Relaxed structures: F-43m SiGe(110) on C2/m Zn2V2O7(021)

2 cells of SiGe(110) on 1 of Zn2V2O7(021), with [1-12] along [100]; the film is strained by +0.6% and −5.0% in the plane and +1.9% along its normal. The learned potential PET-MAD placed the film on the substrate, for up to three pairs of terminations. DFT then relaxed up to 6 Å on each side of the interface, with the rest of the substrate held and the rest of the film rigid, and the same atoms of each slab alone.

The interface (Ge24H4O42Si24V12Zn12), relaxed in r2SCAN+rVV10:
118
Lattice="6.4481 0 0 -2.0215 6.4144 0 0 0 57.6" pbc="T T F"
O 3.028 5.713 7.084
O 1.679 0.934 8.53
O 0.895 4.731 8.479
V 2.855 5.232 8.569
O 2.959 3.383 8.846
Zn 1.151 2.752 8.894
O 4.648 5.158 9.128
V -0.269 5.83 9.231
Zn 4.196 2.13 9.444
O 4.431 0.213 9.595
O -0.398 2.641 10.049
O 0.046 5.936 10.93
O 3.971 2.116 11.504
Zn 3.96 0.007 11.61
V -0.273 2.527 11.795
O 1.443 2.941 11.973
O 3.246 4.928 11.99
O -0.305 0.972 12.366
V 3.08 3.301 12.442
Zn -1.149 5.775 12.508
O -0.956 3.747 12.834
O 2.841 0.041 13.297
O 3.224 3.057 14.111
O -1.353 5.757 14.583
Zn 5.245 3.712 14.893
V 0.944 6.202 14.973
O 0 2.147 15.146
O 4.644 0.153 15.294
O 0.819 4.573 15.442
V -0.125 0.518 15.614
Zn 2.021 3.008 15.695
O 2.172 0.963 16.005
O 4.043 3.663 16.477
O 0 0.264 17.291
O 1.871 2.964 17.763
Zn 2.021 0.92 18.073
V 4.168 3.409 18.154
O 1.202 5.769 18.327
O -0.601 3.775 18.474
O 4.043 1.78 18.622
V 1.077 4.14 18.795
Zn 5.245 0.215 18.875
O 3.375 4.585 19.186
O 0.819 0.87 19.658
O 1.202 3.886 20.471
O 5.081 0.236 20.957
Zn 3.174 4.553 21.249
V 0.888 0.588 21.32
O 4.271 2.913 21.647
O 2.572 0.842 21.728
O -1.303 5.352 21.758
Zn -0.047 3.853 22.025
V 4.22 1.284 22.074
O 0.163 1.831 22.327
O 1.849 4.767 22.747
O 4.51 1.034 23.753
O -0.045 3.803 24.177
Zn 0.11 1.672 24.322
O 2.169 2.532 24.343
V 2.019 4.168 24.326
O 3.776 4.597 24.542
O 1.286 0.065 24.638
V -1.086 4.93 25.04
Zn 3.706 1.346 25.521
O 1.577 4.945 25.976
O 5.677 1.719 26.078
Si 0.069 1.216 27.4
Ge 2.329 1.975 27.378
Si 2.304 4.384 27.386
Ge 4.556 5.232 27.432
Si 3.275 1.222 29.413
Ge 5.503 2.01 29.407
Si -0.927 4.392 29.419
Ge 1.277 5.244 29.378
Si 0.071 1.203 31.394
Ge 2.272 2.025 31.407
Si 2.284 4.411 31.378
Ge 4.491 5.233 31.395
Si 3.299 1.205 33.38
Ge 5.5 2.023 33.38
Si -0.935 4.413 33.38
Ge 1.265 5.23 33.38
Si 0.075 1.205 35.372
Ge 2.276 2.023 35.372
Si 2.289 4.413 35.372
Ge 4.489 5.23 35.372
Si 3.299 1.205 37.364
Ge 5.5 2.023 37.364
Si -0.935 4.413 37.364
Ge 1.265 5.23 37.364
Si 0.075 1.205 39.356
Ge 2.276 2.023 39.356
Si 2.289 4.413 39.356
Ge 4.489 5.23 39.356
Si 3.299 1.205 41.348
Ge 5.5 2.023 41.348
Si -0.935 4.413 41.348
Ge 1.265 5.23 41.348
Si 0.075 1.205 43.34
Ge 2.276 2.023 43.34
Si 2.289 4.413 43.34
Ge 4.489 5.23 43.34
Si 3.3 1.206 45.329
Ge 5.501 2.023 45.327
Si -0.935 4.413 45.329
Ge 1.266 5.23 45.327
Si 0.071 1.209 47.322
Ge 2.279 2.024 47.317
Si 2.284 4.417 47.322
Ge 4.493 5.231 47.317
Si 3.292 1.201 49.307
Ge 5.489 2.035 49.296
Si -0.943 4.408 49.307
Ge 1.254 5.243 49.296
H -0.164 1.514 50.504
H 2.506 1.721 50.462
H 2.049 4.722 50.504
H 4.719 4.928 50.462

The strained slab of F-43m SiGe(110) alone (Ge24H4Si24), relaxed in r2SCAN+rVV10:
52
Lattice="6.4481 0 0 -2.0215 6.4144 0 0 0 38.4" pbc="T T F"
Ge 2.61 2.01 7.47
Ge -1.625 5.217 7.47
Si 0.589 1.071 8.302
Si 2.802 4.278 8.302
Si 3.195 1.161 9.728
Si -1.04 4.368 9.728
Ge 5.46 1.976 9.83
Ge 1.225 5.183 9.83
Si 0.048 1.18 11.833
Ge 2.266 1.996 11.79
Si 2.261 4.387 11.833
Ge 4.48 5.203 11.79
Si 3.271 1.189 13.809
Ge 5.471 2.007 13.809
Si -0.964 4.397 13.809
Ge 1.237 5.214 13.809
Si 0.047 1.189 15.801
Ge 2.247 2.007 15.801
Si 2.26 4.397 15.801
Ge 4.461 5.214 15.801
Si 3.271 1.189 17.793
Ge 5.471 2.007 17.793
Si -0.964 4.397 17.793
Ge 1.237 5.214 17.793
Si 0.047 1.189 19.785
Ge 2.247 2.007 19.785
Si 2.26 4.397 19.785
Ge 4.461 5.214 19.785
Si 3.271 1.189 21.777
Ge 5.471 2.007 21.777
Si -0.964 4.397 21.777
Ge 1.237 5.214 21.777
Si 0.047 1.189 23.769
Ge 2.247 2.007 23.769
Si 2.26 4.397 23.769
Ge 4.461 5.214 23.769
Si 3.272 1.19 25.759
Ge 5.473 2.007 25.756
Si -0.963 4.397 25.759
Ge 1.238 5.214 25.756
Ge 2.251 2.008 27.747
Ge 4.464 5.215 27.747
Si 0.042 1.193 27.752
Si 2.256 4.401 27.752
Si 3.264 1.185 29.736
Ge 5.461 2.019 29.725
Si -0.971 4.393 29.736
Ge 1.226 5.227 29.725
H -0.192 1.498 30.933
H 2.478 1.705 30.892
H 2.021 4.706 30.933
H 4.691 4.912 30.892
